Relaxed structures from a DFT study of these cases:
- Hf in place of one Co atom 0.7 Å below the Si-terminated CoSi2(111) surface
- Hf in place of one Co atom 3.8 Å below the Si-terminated CoSi2(111) surface

They can include metastable forms, forms that only their symmetry keeps from distorting, and reference structures, such as a clean host or a free molecule. Many lattices were held, and may come from another functional. Learned potentials proposed many of the starting structures, and made any amorphous part.

A slab (15 Co, 1 Hf and 32 Si atoms), relaxed in rev-vdW-DF2 with the first 12 atoms held:
48
Lattice="7.5604 0 0 -3.7802 6.5475 0 0 0 24.3" pbc="T T F"
Si 0 2.183 5.5
Si 3.78 2.183 5.5
Si -1.89 5.456 5.5
Si 1.89 5.456 5.5
Co 1.89 1.091 6.272
Co 5.67 1.091 6.272
Co 0 4.365 6.272
Co 3.78 4.365 6.272
Si 0 0 7.043
Si 3.78 0 7.043
Si -1.89 3.274 7.043
Si 1.89 3.274 7.043
Si 1.901 1.087 8.557
Si 5.67 1.091 8.556
Si -0.009 4.357 8.557
Si 3.778 4.377 8.557
Co 0.008 0.02 9.366
Co 1.89 3.274 9.384
Co 5.649 3.271 9.366
Co 0.013 6.53 9.366
Si -0.013 2.198 10.142
Si 3.773 2.163 10.142
Si -1.89 5.456 10.145
Si 1.91 5.46 10.142
Si 0.01 0.068 11.657
Si 5.607 3.249 11.657
Si 1.89 3.274 11.697
Si 0.053 6.505 11.657
Co 3.723 2.086 12.482
Co -0.055 2.28 12.482
Co -1.89 5.456 12.467
Co 2.002 5.455 12.482
Si 1.757 1.085 13.206
Si 3.852 4.253 13.205
Si 0.061 4.483 13.205
Si 5.67 1.091 13.322
Si 3.515 1.893 14.75
Si -0.118 2.556 14.749
Si 2.272 5.371 14.749
Si -1.89 5.456 14.747
Co 1.372 1.076 15.524
Co 4.052 3.924 15.524
Co 0.246 4.821 15.524
Hf 5.67 1.091 16.138
Si 1.89 3.274 16.12
Si 3.21 0.161 16.496
Si -1.465 3.687 16.496
Si 3.925 5.973 16.495

A slab (15 Co, 1 Hf and 32 Si atoms), relaxed in rev-vdW-DF2 with the first 12 atoms held:
48
Lattice="7.5604 0 0 -3.7802 6.5475 0 0 0 24.3" pbc="T T F"
Si 0 2.183 5.5
Si 3.78 2.183 5.5
Si -1.89 5.456 5.5
Si 1.89 5.456 5.5
Co 1.89 1.091 6.272
Co 5.67 1.091 6.272
Co 0 4.365 6.272
Co 3.78 4.365 6.272
Si 0 0 7.043
Si 3.78 0 7.043
Si -1.89 3.274 7.043
Si 1.89 3.274 7.043
Si 1.896 1.09 8.56
Si 5.661 1.088 8.554
Si 0.006 4.373 8.568
Si 3.786 4.36 8.55
Co 3.78 6.532 9.344
Co 3.776 0.012 9.389
Co 1.918 3.272 9.389
Co 5.663 3.274 9.356
Si -0.003 2.173 10.065
Si 1.894 5.464 10.147
Si 3.805 2.182 10.21
Si -1.894 5.453 10.161
Si 3.758 6.536 11.65
Si 3.766 0.026 11.688
Si -1.872 3.27 11.66
Si 1.976 3.289 11.699
Co 0.075 2.187 12.336
Co -1.921 5.456 12.488
Co 1.858 5.477 12.474
Co 3.862 2.195 12.603
Si 1.952 1.088 13.237
Si -0.026 4.343 13.173
Si 5.747 1.095 13.339
Si 3.734 4.392 13.304
Si 0.121 2.172 14.549
Si -1.964 5.445 14.749
Si 1.661 5.418 14.757
Si 3.809 2.238 14.954
Co -0.196 4.175 15.498
Co 1.845 1.08 15.588
Co 3.571 4.579 15.632
Hf 6.115 1.009 16.244
Si 1.804 3.289 16.163
Si -0.118 6.375 16.336
Si 5.42 3.598 16.536
Si -3.011 6.149 16.947

A slab (15 Co, 1 Hf and 32 Si atoms), relaxed in rev-vdW-DF2 with the first 12 atoms held:
48
Lattice="7.5604 0 0 -3.7802 6.5475 0 0 0 24.3" pbc="T T F"
Si 0 2.183 5.5
Si 3.78 2.183 5.5
Si -1.89 5.456 5.5
Si 1.89 5.456 5.5
Co 1.89 1.091 6.272
Co 5.67 1.091 6.272
Co 0 4.365 6.272
Co 3.78 4.365 6.272
Si 0 0 7.043
Si 3.78 0 7.043
Si -1.89 3.274 7.043
Si 1.89 3.274 7.043
Si 5.617 1.068 8.546
Si 0.047 4.331 8.546
Si 3.787 4.423 8.546
Si 1.89 1.091 8.572
Co -1.89 3.274 9.338
Co 7.499 0.068 9.394
Co 1.979 3.293 9.395
Co -0.028 6.461 9.395
Si 3.827 2.102 10.122
Si 0.045 2.263 10.12
Si -1.983 5.456 10.122
Si 1.89 5.457 10.298
Si -1.89 3.274 11.588
Si -0.093 0.261 11.671
Si 2.163 3.225 11.672
Si -0.178 6.337 11.671
Co 3.957 1.866 12.459
Co 0.187 2.495 12.458
Co -2.254 5.463 12.459
Si 1.89 1.091 13.236
Si 5.959 1.433 13.289
Si 3.932 3.946 13.291
Si -0.44 4.444 13.29
Hf 1.89 5.456 13.254
Si 3.816 2.062 14.823
Si 0.088 2.275 14.822
Si -2.014 5.486 14.823
Co 5.764 1.092 15.549
Co -0.048 4.445 15.55
Co 1.89 1.091 15.61
Co 3.735 4.283 15.551
Si 1.891 5.456 15.934
Si -1.89 3.273 16.207
Si 0.11 0.042 16.293
Si 3.69 0.074 16.291
Si 1.871 3.157 16.295
